Relaxed surfaces of Ta3Ge2 (P4/mbm)

Miller indices refer to the conventional cell with roughly a = 6.8 Å, c = 3.5 Å. A slab's termination, or an adsorbate's site, needn't be the most stable one. Unless it was free, the lattice is the bulk crystal's, which may come from another functional.

A (211) slab (40 Ge and 60 Ta atoms), relaxed in PBEsol:
100
Lattice="9.7787 0 0 -4.7305 14.4538 0 0 0 26.3974" pbc="T T F"
Ta 0.392 0.195 7.894
Ge 3.052 2.902 8.149
Ge 6.708 6.602 8.126
Ge -0.489 13.813 8.124
Ge 5.595 10.099 8.153
Ge 7.841 1.483 8.259
Ta -0.511 6.098 8.514
Ge 0.685 8.641 8.494
Ge 4.425 12.304 8.452
Ta 2.095 13.398 8.471
Ge 1.908 5.106 8.595
Ta 0.275 2.887 8.826
Ta 7.459 4.069 8.786
Ta 4.569 5.153 8.775
Ta 2.828 10.19 8.811
Ta 0.231 11.295 8.761
Ta -2.699 12.459 8.757
Ta 5.225 1.7 9.121
Ta -2.039 8.902 9.156
Ta 2.515 0.799 9.726
Ta 5.076 8.032 9.753
Ta 2.22 7.099 10.4
Ta 4.744 14.293 10.467
Ge 5.662 3.762 10.641
Ge -1.593 11 10.614
Ge 6.84 0.26 10.652
Ge -0.419 7.46 10.676
Ta 2.955 3.696 10.884
Ta 0.182 4.844 10.883
Ta 7.086 6.097 10.877
Ta 5.473 10.924 10.881
Ta 2.708 12.078 10.858
Ta -0.119 13.296 10.863
Ge 3.333 9.46 11.146
Ge 0.806 2.237 11.188
Ge 4.4 5.941 11.227
Ta 7.886 2.582 11.282
Ta 0.629 9.805 11.26
Ge -2.821 13.155 11.252
Ta 5.024 1.64 12.04
Ta -2.221 8.872 12.037
Ta 2.222 0.716 12.844
Ta 4.746 7.934 12.832
Ge 8.19 4.613 12.874
Ge 0.943 11.835 12.875
Ge 9.306 1 12.994
Ge 2.054 8.225 12.95
Ta 5.515 4.489 13.21
Ta 2.683 5.679 13.199
Ta -0.149 6.868 13.188
Ta -1.719 11.7 13.222
Ta 5.207 12.906 13.199
Ta 2.354 14.111 13.176
Ge 3.311 3.132 13.447
Ge 5.838 10.357 13.403
Ge 6.955 6.744 13.524
Ge -0.308 13.976 13.522
Ta 0.62 3.424 13.565
Ta 3.144 10.641 13.553
Ta 7.587 2.486 14.361
Ta 0.342 9.718 14.357
Ta 4.737 1.553 15.138
Ta -2.52 8.775 15.116
Ge 3.457 12.656 15.146
Ge 0.966 5.416 15.171
Ge 4.56 9.12 15.21
Ge 2.033 1.897 15.252
Ta -0.107 0.434 15.516
Ta -1.72 5.26 15.52
Ta 5.184 6.513 15.515
Ta 2.411 7.662 15.513
Ta 0.754 12.515 15.535
Ta -2.072 13.733 15.539
Ge 5.785 3.897 15.722
Ge -1.474 11.098 15.746
Ge 6.959 0.357 15.783
Ge -0.296 7.595 15.757
Ta 5.67 11.518 15.93
Ta 3.146 4.258 15.997
Ta 0.29 3.325 16.644
Ta 2.851 10.559 16.672
Ta 7.405 2.455 17.241
Ta 0.141 9.658 17.276
Ta 5.135 0.062 17.637
Ta 2.538 1.168 17.586
Ta 0.797 6.205 17.622
Ta -2.093 7.289 17.611
Ta 5.091 8.47 17.572
Ta 3.335 13.352 17.64
Ge 3.458 6.252 17.803
Ge 4.68 2.717 17.903
Ta 5.877 5.259 17.883
Ta -1.46 12.413 17.926
Ge -3.79 13.507 17.945
Ge -2.475 9.875 18.139
Ge -0.229 1.258 18.244
Ge 2.314 8.455 18.248
Ge -1.342 4.755 18.272
Ge 1.125 11.998 18.274
Ta 4.974 11.162 18.503

A (211) slab (20 Ge and 30 Ta atoms), relaxed in PBEsol with the first 17 atoms held:
50
Lattice="7.655 0 0 -3.2243 9.2318 0 0 0 25.6276" pbc="T T F"
Ta 3.214 1.631 10.889
Ta -0.395 4.7 10.909
Ta -0.203 7.782 10.899
Ge 2.004 9.228 11.119
Ge 0.595 2.206 11.209
Ta 2.626 6.605 11.279
Ta 4.431 4.221 12.049
Ta 6.235 1.837 12.819
Ge 0.612 6.236 12.889
Ge 3.633 8.446 12.979
Ta 1.409 0.66 13.199
Ta 1.602 3.742 13.189
Ta -2.007 6.811 13.209
Ge 3.616 2.107 13.419
Ge -1.017 4.316 13.509
Ta 1.014 8.716 13.579
Ta 2.819 6.332 14.348
Ta 7.401 0.27 7.881
Ge 3.927 1.972 8.111
Ge -0.79 4.228 8.147
Ge 3.677 6.902 8.24
Ge 2.279 0.129 8.538
Ta -1.254 6.806 8.495
Ta 1.231 2.592 8.736
Ta 1.343 5.725 8.762
Ta 1.632 8.55 8.771
Ta 4.348 4.388 9.131
Ta 6.084 2.09 9.694
Ta -3.004 8.976 10.467
Ge 2.231 4.121 10.6
Ge 5.177 6.363 10.676
Ta 4.629 3.96 15.134
Ge -0.99 8.357 15.17
Ge 5.204 1.302 15.254
Ta -0.191 2.738 15.501
Ta 0.028 5.862 15.527
Ta 4.068 8.973 15.521
Ge 2.072 4.178 15.711
Ge 5.022 6.442 15.765
Ta 2.605 1.571 15.979
Ta 1.21 8.408 16.646
Ta 2.902 6.188 17.241
Ta 5.748 2.045 17.58
Ta 5.892 4.847 17.634
Ta -1.682 7.924 17.622
Ge 0.657 1.197 17.802
Ge 3.543 3.527 17.904
Ta 0.757 3.822 17.879
Ge 3.339 8.64 18.24
Ge 0.395 6.398 18.279

A (221) slab (24 Ge and 36 Ta atoms), relaxed in PBEsol:
60
Lattice="9.6185 0 0 4.8093 8.5143 0 0 0 26.8057" pbc="T T F"
Ge 7.136 3.481 7.32
Ta 5.542 5.487 7.89
Ge 13.249 7.236 8.182
Ge 10.712 7.183 8.305
Ta 7.17 1.09 8.364
Ta 9.508 3.248 8.64
Ta 4.794 3.106 8.658
Ge 2.303 2.185 8.774
Ta 12.036 4.813 8.988
Ge 7.316 6.695 9.267
Ta 0.693 0.118 9.548
Ta 4.146 0.21 9.586
Ta 7.28 4.149 10.056
Ta 4.8 5.946 10.436
Ta 9.627 5.951 10.427
Ge 8.509 1.728 10.476
Ge 5.968 1.769 10.541
Ta 12.035 7.851 10.724
Ge 2.395 1.042 11.37
Ta 10.435 3.166 11.415
Ge 12.019 5.347 11.424
Ta 3.99 3.158 11.473
Ta 7.222 6.989 12.019
Ta 4.789 0.341 12.391
Ta 9.636 0.327 12.37
Ge 5.961 4.612 12.418
Ge 8.495 4.618 12.432
Ta 7.246 2.259 12.825
Ge 12.033 8.234 13.289
Ta 4.034 6.061 13.404
Ta 10.394 6.082 13.402
Ge 2.395 3.909 13.517
Ta 2.373 1.369 13.981
Ta 4.829 3.287 14.414
Ta 9.601 3.301 14.436
Ge 5.933 7.525 14.373
Ge 8.467 7.531 14.388
Ta 7.206 5.154 14.787
Ta 5.628 0.471 15.333
Ta 8.802 0.463 15.391
Ge 7.223 2.586 15.435
Ge 12.028 6.796 15.381
Ta 12.011 4.292 16.081
Ge 1.109 1.901 16.329
Ge 3.65 1.86 16.265
Ta 4.801 6.192 16.379
Ta 9.628 6.197 16.37
Ta 7.148 7.994 16.75
Ta 5.472 3.418 17.22
Ta 8.926 3.511 17.258
Ge 7.112 5.448 17.539
Ta 12.01 7.33 17.818
Ge 7.315 1.443 18.032
Ta 4.825 0.522 18.148
Ta 9.729 0.381 18.166
Ta 2.449 2.538 18.442
Ge 3.716 4.96 18.5
Ge 10.797 4.907 18.624
Ta 8.886 6.656 18.915
Ge 2.482 0.148 19.486

A (100) slab (16 Ge and 24 Ta atoms), relaxed in PBEsol:
40
Lattice="3.513 0 0 0 13.6026 0 0 0 28.5026" pbc="T T F"
Ta 0 10.026 7.727
Ge 0 12.638 7.997
Ge 0 6.021 8.164
Ta 1.756 7.946 8.827
Ta 1.756 0.812 8.929
Ge 0 2.639 9.534
Ta 1.756 11.262 9.566
Ta 1.756 4.7 9.729
Ge 0 9.255 10.137
Ta 0 -0.001 10.82
Ta 0 6.749 10.874
Ge 0 4.228 11.675
Ge 0 11.157 11.749
Ta 1.756 2.271 11.952
Ta 1.756 9.122 12.125
Ta 1.756 5.606 13.083
Ta 1.756 12.468 13.165
Ge 0 0.915 13.306
Ge 0 7.676 13.363
Ta 0 3.394 14.216
Ta 0 10.209 14.287
Ge 0 5.927 15.14
Ge 0 12.687 15.197
Ta 1.756 1.134 15.338
Ta 1.756 7.997 15.42
Ta 1.756 4.48 16.378
Ta 1.756 11.331 16.551
Ge 0 2.446 16.754
Ge 0 9.375 16.827
Ta 0 6.854 17.629
Ta 0 0.001 17.683
Ge 0 4.348 18.365
Ta 1.756 8.903 18.774
Ta 1.756 2.341 18.937
Ge 0 10.963 18.969
Ta 1.756 12.791 19.574
Ta 1.756 5.657 19.676
Ge 0 7.582 20.339
Ge 0 0.965 20.506
Ta 0 3.577 20.776

A (201) slab (20 Ge and 30 Ta atoms), relaxed in PBEsol:
50
Lattice="6.8013 0 0 0 9.7787 0 0 0 25.991" pbc="T T F"
Ge 5.849 0.724 7.253
Ge 4.353 5.614 7.253
Ta 4.527 2.865 7.971
Ta 5.675 7.754 7.971
Ta 3.456 0.309 8.331
Ta 6.746 5.198 8.331
Ge 2.429 4.407 8.355
Ge 0.972 9.296 8.355
Ta 1.215 2.137 8.631
Ta 2.186 7.026 8.631
Ge 5.963 3.319 9.95
Ge 4.239 8.208 9.95
Ta 5.748 0.589 10.159
Ta 4.454 5.478 10.159
Ta 3.411 2.705 10.524
Ta 6.791 7.594 10.524
Ta 1.218 4.724 10.941
Ta 2.182 9.614 10.941
Ge 0.917 2.058 11.227
Ge 2.483 6.947 11.227
Ge 4.295 0.929 12.317
Ge 5.907 5.819 12.317
Ta 5.671 3.133 12.607
Ta 4.53 8.022 12.607
Ta 0 0.318 12.995
Ta 3.401 5.207 12.995
Ta 2.271 2.392 13.384
Ta 1.13 7.282 13.384
Ge 0.894 4.595 13.674
Ge 2.506 9.485 13.674
Ge 4.318 3.467 14.763
Ge 5.884 8.356 14.763
Ta 4.619 0.8 15.05
Ta 5.583 5.69 15.05
Ta 0.01 2.82 15.467
Ta 3.391 7.709 15.467
Ta 1.053 0.047 15.832
Ta 2.347 4.936 15.832
Ge 2.563 2.206 16.041
Ge 0.838 7.095 16.041
Ta 4.615 3.388 17.36
Ta 5.587 8.277 17.36
Ge 5.83 1.118 17.636
Ge 4.372 6.007 17.636
Ta 3.345 0.326 17.66
Ta 0.056 5.216 17.66
Ta 1.126 2.66 18.02
Ta 2.275 7.549 18.02
Ge 2.448 4.8 18.738
Ge 0.952 9.69 18.738

A (111) slab (16 Ge and 24 Ta atoms), relaxed in PBEsol:
40
Lattice="7.655 0 0 1.6122 7.4833 0 0 0 26.2471" pbc="T T F"
Ge 5.297 2.73 7.418
Ge 3.777 6.213 7.993
Ta 4.203 0.464 8.119
Ge 8.297 3.61 8.917
Ta 5.951 4.857 8.91
Ta 3.376 3.701 9.005
Ta 8.979 6.27 9.043
Ta 1.425 1.074 9.086
Ta 6.357 1.954 9.769
Ge 6.837 6.956 10.273
Ge 3.674 1.514 10.366
Ta 4.193 6.521 10.744
Ge 2.151 4.819 11.018
Ta 1.612 2.323 11.714
Ta 4.447 3.612 11.697
Ta 7.235 4.808 11.691
Ta 9.067 7.306 11.706
Ge 6.667 2.284 12.335
Ta 4.668 0.643 12.678
Ge 2.016 0.17 13.131
Ge 5.233 5.683 13.116
Ta 2.581 5.211 13.569
Ge 8.237 3.57 13.912
Ta 2.802 2.242 14.55
Ta 5.637 3.531 14.533
Ta 7.449 6.031 14.541
Ta 7.669 1.045 14.556
Ge 5.098 1.035 15.23
Ta 4.668 6.816 15.503
Ge 3.575 4.339 15.881
Ge 2.024 6.381 15.974
Ta 0.892 3.9 16.478
Ta 3.873 2.153 17.242
Ta 5.825 4.78 17.161
Ta 7.537 7.067 17.204
Ta 1.298 0.997 17.337
Ge 6.607 2.244 17.33
Ta 3.047 5.39 18.128
Ge 5.084 7.124 18.255
Ge 1.952 3.124 18.829
